Relaxed crystal structures

SrNiHf2O6 (I4/mmm), relaxed in r2SCAN+U:
{"group": "I4/mmm", "cell": {"a": 8.278, "c": 8.058}, "sites": [["Sr", "2a", 0, 0, 0], ["Sr", "2b", 0, 0, 0.5], ["Ni", "4d", 0, 0.5, 0.25], ["Hf", "8f", 0.25, 0.25, 0.25], ["O", "8h", 0.2172, 0.2172, 0], ["O", "16n", 0, 0.2552, 0.2826]]}

SrNiHf2O6 (Cmcm), relaxed in r2SCAN+U:
{"group": "Cmcm", "cell": {"a": 4.106, "b": 30.253, "c": 4.124}, "sites": [["Sr", "4c", 0, 0.3888, 0.25], ["Ni", "4c", 0, 0.7502, 0.25], ["Hf", "4c", 0, 0.0411, 0.25], ["Hf", "4c", 0, 0.1758, 0.25], ["O", "4c", 0, 0.9693, 0.25], ["O", "4c", 0, 0.5519, 0.25], ["O", "4c", 0, 0.1088, 0.25], ["O", "4c", 0, 0.678, 0.25], ["O", "4c", 0, 0.8248, 0.25], ["O", "4c", 0, 0.2456, 0.25]]}

SrNiHf2O6 (Pmma), relaxed in r2SCAN+U:
{"group": "Pmma", "cell": {"a": 4.103, "b": 4.1, "c": 61.534}, "sites": [["Hf", "2e", 0.25, 0, 0.0208], ["O", "2e", 0.25, 0, 0.9865], ["O", "2f", 0.25, 0.5, 0.028], ["Hf", "2f", 0.25, 0.5, 0.0623], ["O", "2e", 0.25, 0, 0.055], ["O", "2f", 0.25, 0.5, 0.9304], ["Hf", "2f", 0.25, 0.5, 0.8963], ["O", "2f", 0.25, 0.5, 0.0965], ["O", "2e", 0.25, 0, 0.8896], ["Hf", "2e", 0.25, 0, 0.8551], ["O", "2f", 0.25, 0.5, 0.8611], ["O", "2e", 0.25, 0, 0.1502], ["O", "2e", 0.25, 0, 0.8217], ["Sr", "2f", 0.25, 0.5, 0.1787], ["Hf", "2e", 0.25, 0, 0.7881], ["O", "2f", 0.25, 0.5, 0.789], ["O", "2e", 0.25, 0, 0.2128], ["O", "2e", 0.25, 0, 0.7546], ["Sr", "2f", 0.25, 0.5, 0.2455], ["Hf", "2e", 0.25, 0, 0.7211], ["O", "2f", 0.25, 0.5, 0.7212], ["O", "2e", 0.25, 0, 0.2791], ["O", "2e", 0.25, 0, 0.6875], ["Sr", "2f", 0.25, 0.5, 0.3127], ["Hf", "2e", 0.25, 0, 0.6542], ["O", "2f", 0.25, 0.5, 0.6541], ["O", "2e", 0.25, 0, 0.346], ["O", "2e", 0.25, 0, 0.6205], ["Sr", "2f", 0.25, 0.5, 0.3807], ["Hf", "2e", 0.25, 0, 0.5878], ["O", "2f", 0.25, 0.5, 0.5879], ["O", "2e", 0.25, 0, 0.4122], ["Ni", "2e", 0.25, 0, 0.448], ["Ni", "2f", 0.25, 0.5, 0.552], ["O", "2e", 0.25, 0, 0.5524], ["O", "2f", 0.25, 0.5, 0.45], ["Ni", "2e", 0.25, 0, 0.517], ["Ni", "2f", 0.25, 0.5, 0.4828], ["O", "2e", 0.25, 0, 0.4827], ["O", "2f", 0.25, 0.5, 0.5176]]}

SrNiHf2O6 (C2/m), relaxed in r2SCAN+U:
{"group": "C2/m", "cell": {"a": 8.208, "b": 8.182, "c": 30.509, "beta": 90.03}, "sites": [["Sr", "4i", 0.113, 0, 0.1911], ["Sr", "4i", 0.131, 0, 0.3297], ["Sr", "4i", 0.3717, 0, 0.8074], ["Sr", "4i", 0.3763, 0, 0.6721], ["Ni", "4i", 0.1254, 0, 0.5346], ["Ni", "4i", 0.375, 0, 0.4646], ["Ni", "8j", 0.1247, 0.25, 0.4635], ["Hf", "4i", 0.1249, 0, 0.9587], ["Hf", "4i", 0.3752, 0, 0.0418], ["Hf", "8j", 0.1246, 0.2496, 0.7414], ["Hf", "8j", 0.1249, 0.2512, 0.6086], ["Hf", "8j", 0.1271, 0.2476, 0.8751], ["O", "4i", 0.0813, 0, 0.7317], ["O", "4i", 0.1233, 0, 0.4685], ["O", "4i", 0.1251, 0, 0.0274], ["O", "4i", 0.1262, 0, 0.6156], ["O", "4i", 0.1267, 0, 0.8893], ["O", "4i", 0.3393, 0, 0.2472], ["O", "4i", 0.3733, 0, 0.531], ["O", "4i", 0.375, 0, 0.1146], ["O", "4i", 0.375, 0, 0.9735], ["O", "4i", 0.3767, 0, 0.3961], ["O", "8j", 0.1239, 0.2492, 0.1355], ["O", "8j", 0.1246, 0.207, 0.8079], ["O", "8j", 0.1248, 0.2482, 0.3925], ["O", "8j", 0.1253, 0.2475, 0.5368], ["O", "8j", 0.1252, 0.2509, 0.9446], ["O", "8j", 0.1256, 0.2933, 0.2601], ["O", "8j", 0.1285, 0.2865, 0.6742]]}

SrNiHf2O6 (Pm), relaxed in r2SCAN+U:
{"group": "Pm", "cell": {"a": 4.104, "b": 4.094, "c": 61.758, "beta": 90.08}, "sites": [["Sr", "1a", 0, 0, 0], ["Sr", "1a", 0.0003, 0, 0.7995], ["Sr", "1a", 0.0012, 0, 0.067], ["Sr", "1a", 0.0025, 0, 0.1347], ["Sr", "1a", 0.0089, 0, 0.7327], ["Sr", "1a", 0.0356, 0, 0.6662], ["Sr", "1a", 0.9983, 0, 0.8663], ["Sr", "1a", 0.9989, 0, 0.9332], ["Ni", "1a", 0.0043, 0, 0.2367], ["Ni", "1a", 0.0068, 0, 0.3047], ["Ni", "1a", 0.5039, 0, 0.2021], ["Ni", "1a", 0.5054, 0, 0.271], ["Ni", "1b", 0.004, 0.5, 0.202], ["Ni", "1b", 0.005, 0.5, 0.2709], ["Ni", "1b", 0.5045, 0.5, 0.2369], ["Ni", "1b", 0.5066, 0.5, 0.3063], ["Hf", "1a", 0.008, 0, 0.3847], ["Hf", "1a", 0.0118, 0, 0.5503], ["Hf", "1a", 0.5071, 0, 0.3442], ["Hf", "1a", 0.5109, 0, 0.509], ["Hf", "1b", 0.009, 0.5, 0.4261], ["Hf", "1b", 0.0137, 0.5, 0.5916], ["Hf", "1b", 0.4964, 0.5, 0.7662], ["Hf", "1b", 0.4968, 0.5, 0.833], ["Hf", "1b", 0.4979, 0.5, 0.8998], ["Hf", "1b", 0.4994, 0.5, 0.6994], ["Hf", "1b", 0.4992, 0.5, 0.9667], ["Hf", "1b", 0.5005, 0.5, 0.0335], ["Hf", "1b", 0.5018, 0.5, 0.1001], ["Hf", "1b", 0.5031, 0.5, 0.1663], ["Hf", "1b", 0.5099, 0.5, 0.4675], ["Hf", "1b", 0.5157, 0.5, 0.6327], ["O", "1a", 0.0036, 0, 0.204], ["O", "1a", 0.0049, 0, 0.2714], ["O", "1a", 0.0073, 0, 0.3503], ["O", "1a", 0.0089, 0, 0.4188], ["O", "1a", 0.0111, 0, 0.5163], ["O", "1a", 0.0134, 0, 0.5845], ["O", "1a", 0.4846, 0, 0.7003], ["O", "1a", 0.4893, 0, 0.7664], ["O", "1a", 0.4949, 0, 0.8332], ["O", "1a", 0.4974, 0, 0.9], ["O", "1a", 0.499, 0, 0.9668], ["O", "1a", 0.5003, 0, 0.0336], ["O", "1a", 0.5017, 0, 0.1004], ["O", "1a", 0.5031, 0, 0.1665], ["O", "1a", 0.5041, 0, 0.2368], ["O", "1a", 0.5064, 0, 0.3079], ["O", "1a", 0.5079, 0, 0.3779], ["O", "1a", 0.5101, 0, 0.4748], ["O", "1a", 0.5117, 0, 0.5431], ["O", "1a", 0.5295, 0, 0.6382], ["O", "1b", 0.0004, 0.5, 0.0336], ["O", "1b", 0.0018, 0.5, 0.1004], ["O", "1b", 0.0031, 0.5, 0.1662], ["O", "1b", 0.0043, 0.5, 0.2363], ["O", "1b", 0.0062, 0.5, 0.3036], ["O", "1b", 0.0081, 0.5, 0.3921], ["O", "1b", 0.0097, 0.5, 0.4603], ["O", "1b", 0.0119, 0.5, 0.5577], ["O", "1b", 0.0159, 0.5, 0.6268], ["O", "1b", 0.4681, 0.5, 0.666], ["O", "1b", 0.4865, 0.5, 0.7328], ["O", "1b", 0.4933, 0.5, 0.7997], ["O", "1b", 0.4965, 0.5, 0.8665], ["O", "1b", 0.4983, 0.5, 0.9333], ["O", "1b", 0.4997, 0.5, 0.0001], ["O", "1b", 0.5011, 0.5, 0.0669], ["O", "1b", 0.5025, 0.5, 0.1338], ["O", "1b", 0.5039, 0.5, 0.2016], ["O", "1b", 0.5049, 0.5, 0.2709], ["O", "1b", 0.507, 0.5, 0.3391], ["O", "1b", 0.5092, 0.5, 0.4334], ["O", "1b", 0.5108, 0.5, 0.5017], ["O", "1b", 0.5134, 0.5, 0.5984], ["O", "1b", 0.9929, 0.5, 0.6989], ["O", "1b", 0.994, 0.5, 0.7662], ["O", "1b", 0.9962, 0.5, 0.8331], ["O", "1b", 0.9978, 0.5, 0.9], ["O", "1b", 0.9991, 0.5, 0.9668]]}

SrNiHf2O6 (P21), relaxed in r2SCAN+U:
{"group": "P2_1", "cell": {"a": 5.293, "b": 5.597, "c": 8.078, "beta": 90.2}, "sites": [["Hf", "2a", 0.7352, 0.07, 0.0003], ["Sr", "2a", 0.7546, 0.9599, 0.505], ["Ni", "2a", 0.2387, -0.0077, 0.7639], ["Hf", "2a", 0.2362, -0.0054, 0.2437], ["O", "2a", 0.9001, 0.4265, 0.0016], ["O", "2a", 0.7067, 0.5126, 0.5077], ["O", "2a", 0.4479, 0.3003, 0.8462], ["O", "2a", 0.437, 0.2952, 0.1605], ["O", "2a", 0.1038, 0.6511, 0.745], ["O", "2a", 0.0995, 0.6545, 0.2547]]}

SrNiHf2O6 (Pmn21), relaxed in r2SCAN+U:
{"group": "Pmn2_1", "cell": {"a": 7.865, "b": 7.993, "c": 7.871}, "sites": [["Sr", "2a", 0, 0.2254, 0], ["Sr", "2a", 0, 0.7263, 0.0083], ["Ni", "2a", 0, 0.2529, 0.4834], ["Ni", "2a", 0, 0.7502, 0.4964], ["Hf", "4b", 0.2469, 0.0026, 0.745], ["Hf", "4b", 0.2472, 0.5016, 0.7507], ["O", "2a", 0, 0.072, 0.2965], ["O", "2a", 0, 0.0916, 0.6889], ["O", "2a", 0, 0.4583, 0.1977], ["O", "2a", 0, 0.4727, 0.8226], ["O", "4b", 0.1864, 0.7478, 0.3116], ["O", "4b", 0.1859, 0.7519, 0.6841], ["O", "4b", 0.1868, 0.9666, 0.9948], ["O", "4b", 0.1957, 0.4186, 0.5038]]}

SrNiHf2O6 (P21/m), relaxed in r2SCAN+U:
{"group": "P2_1/m", "cell": {"a": 4.102, "b": 4.103, "c": 61.513, "beta": 90.15}, "sites": [["Hf", "2e", 0.0007, 0.25, 0.0208], ["O", "2e", -0.0004, 0.25, 0.9865], ["O", "2e", 0.5009, 0.25, 0.028], ["Hf", "2e", 0.5022, 0.25, 0.0623], ["O", "2e", 0.0019, 0.25, 0.055], ["O", "2e", 0.4976, 0.25, 0.9304], ["Hf", "2e", 0.4957, 0.25, 0.8963], ["O", "2e", 0.5039, 0.25, 0.0965], ["O", "2e", 0.9959, 0.25, 0.8896], ["Hf", "2e", 0.9931, 0.25, 0.8551], ["O", "2e", 0.4931, 0.25, 0.8611], ["O", "2e", 0.0201, 0.25, 0.1503], ["O", "2e", 0.0385, 0.25, 0.8217], ["Sr", "2e", 0.5269, 0.25, 0.1786], ["Hf", "2e", 0.0071, 0.25, 0.7881], ["O", "2e", 0.5135, 0.25, 0.7887], ["O", "2e", 0.9788, 0.25, 0.2127], ["O", "2e", 0.0195, 0.25, 0.7546], ["Sr", "2e", 0.5036, 0.25, 0.2454], ["Hf", "2e", 0.0083, 0.25, 0.7211], ["O", "2e", 0.5109, 0.25, 0.7212], ["O", "2e", 0.9845, 0.25, 0.279], ["O", "2e", 0.0115, 0.25, 0.6876], ["Sr", "2e", 0.4969, 0.25, 0.3126], ["Hf", "2e", 0.0066, 0.25, 0.6542], ["O", "2e", 0.5075, 0.25, 0.6541], ["O", "2e", 0.9909, 0.25, 0.346], ["O", "2e", 0.0065, 0.25, 0.6205], ["Sr", "2e", 0.4956, 0.25, 0.3806], ["Hf", "2e", 0.0042, 0.25, 0.5878], ["O", "2e", 0.5044, 0.25, 0.5879], ["O", "2e", 0.9955, 0.25, 0.4122], ["Ni", "2e", 0.9969, 0.25, 0.448], ["Ni", "2e", 0.5032, 0.25, 0.552], ["O", "2e", 0.0033, 0.25, 0.5524], ["O", "2e", 0.4967, 0.25, 0.4499], ["Ni", "2e", 0.0013, 0.25, 0.517], ["Ni", "2e", 0.4987, 0.25, 0.4828], ["O", "2e", -0.0014, 0.25, 0.4827], ["O", "2e", 0.5011, 0.25, 0.5176]]}

SrMgHf2O6 (P21/m), no spin, relaxed in r2SCAN+U:
{"group": "P2_1/m", "cell": {"a": 4.1, "b": 4.1, "c": 61.835, "beta": 90.15}, "sites": [["Hf", "2e", 0.0005, 0.25, 0.0207], ["O", "2e", -0.0002, 0.25, 0.9866], ["O", "2e", 0.5008, 0.25, 0.0279], ["Hf", "2e", 0.5021, 0.25, 0.062], ["O", "2e", 0.0019, 0.25, 0.0548], ["O", "2e", 0.4977, 0.25, 0.9307], ["Hf", "2e", 0.4954, 0.25, 0.8968], ["O", "2e", 0.5042, 0.25, 0.0961], ["O", "2e", 0.9957, 0.25, 0.8901], ["Hf", "2e", 0.9928, 0.25, 0.8558], ["O", "2e", 0.4928, 0.25, 0.8618], ["O", "2e", 0.0205, 0.25, 0.1496], ["O", "2e", 0.0384, 0.25, 0.8225], ["Sr", "2e", 0.5275, 0.25, 0.1778], ["Hf", "2e", 0.0066, 0.25, 0.7891], ["O", "2e", 0.5134, 0.25, 0.7898], ["O", "2e", 0.9781, 0.25, 0.2117], ["O", "2e", 0.0206, 0.25, 0.7558], ["Sr", "2e", 0.5067, 0.25, 0.2443], ["Hf", "2e", 0.0076, 0.25, 0.7225], ["O", "2e", 0.511, 0.25, 0.7225], ["O", "2e", 0.9827, 0.25, 0.2777], ["O", "2e", 0.0123, 0.25, 0.6891], ["Sr", "2e", 0.4998, 0.25, 0.3111], ["Hf", "2e", 0.0058, 0.25, 0.6559], ["O", "2e", 0.5071, 0.25, 0.6557], ["O", "2e", 0.9905, 0.25, 0.3443], ["O", "2e", 0.0062, 0.25, 0.6223], ["Sr", "2e", 0.4972, 0.25, 0.3791], ["Hf", "2e", 0.0033, 0.25, 0.5899], ["O", "2e", 0.5035, 0.25, 0.5891], ["O", "2e", 0.9963, 0.25, 0.4109], ["Mg", "2e", 0.9979, 0.25, 0.4474], ["Mg", "2e", 0.5021, 0.25, 0.5525], ["O", "2e", 0.0022, 0.25, 0.5545], ["O", "2e", 0.498, 0.25, 0.4497], ["Mg", "2e", 0.0007, 0.25, 0.5168], ["Mg", "2e", 0.4993, 0.25, 0.4824], ["O", "2e", -0.0007, 0.25, 0.4826], ["O", "2e", 0.5007, 0.25, 0.5174]]}

SrMgHf2O6 (P42/nmc), no spin, relaxed in r2SCAN+U:
{"group": "P4_2/nmc", "origin": 2, "cell": {"a": 7.905, "c": 7.96}, "sites": [["Sr", "4d", 0.25, 0.25, 0.2249], ["Mg", "2a", 0.75, 0.25, 0.75], ["Mg", "2b", 0.75, 0.25, 0.25], ["Hf", "8e", 0, 0, 0], ["O", "8f", 0.0631, 0.9369, 0.25], ["O", "8g", 0.25, 0.0602, 0.9649], ["O", "8g", 0.25, 0.553, 0.5805]]}

SrNiHf2O6 (P212121), relaxed in r2SCAN+U:
{"group": "P2_12_12_1", "cell": {"a": 9.3, "b": 9.718, "c": 11.33}, "sites": [["Sr", "4a", 0.0091, 0.0079, 0.3476], ["Sr", "4a", 0.1238, 0.4927, 0.6581], ["Ni", "4a", -0.0001, 0.6705, 0.8996], ["Ni", "4a", 0.0026, 0.1908, 0.1109], ["Hf", "4a", 0.1665, 0.8263, 0.6206], ["Hf", "4a", 0.173, 0.8375, 0.1007], ["Hf", "4a", 0.1734, 0.3342, 0.3919], ["Hf", "4a", 0.1759, 0.2995, 0.8902], ["O", "4a", 0.0001, 0.7748, 0.2157], ["O", "4a", 0.0008, 0.1828, 0.9276], ["O", "4a", 0.0014, 0.3616, 0.5099], ["O", "4a", 0.0081, 0.4525, 0.8568], ["O", "4a", 0.1618, 0.83, 0.4346], ["O", "4a", 0.1624, 0.7217, 0.78], ["O", "4a", 0.1646, 0.0424, 0.1538], ["O", "4a", 0.1672, 0.139, 0.4787], ["O", "4a", 0.169, 0.2339, 0.7154], ["O", "4a", 0.1716, 0.5423, 0.3439], ["O", "4a", 0.1741, 0.6357, 0.0243], ["O", "4a", 0.1773, 0.3278, 0.0751]]}
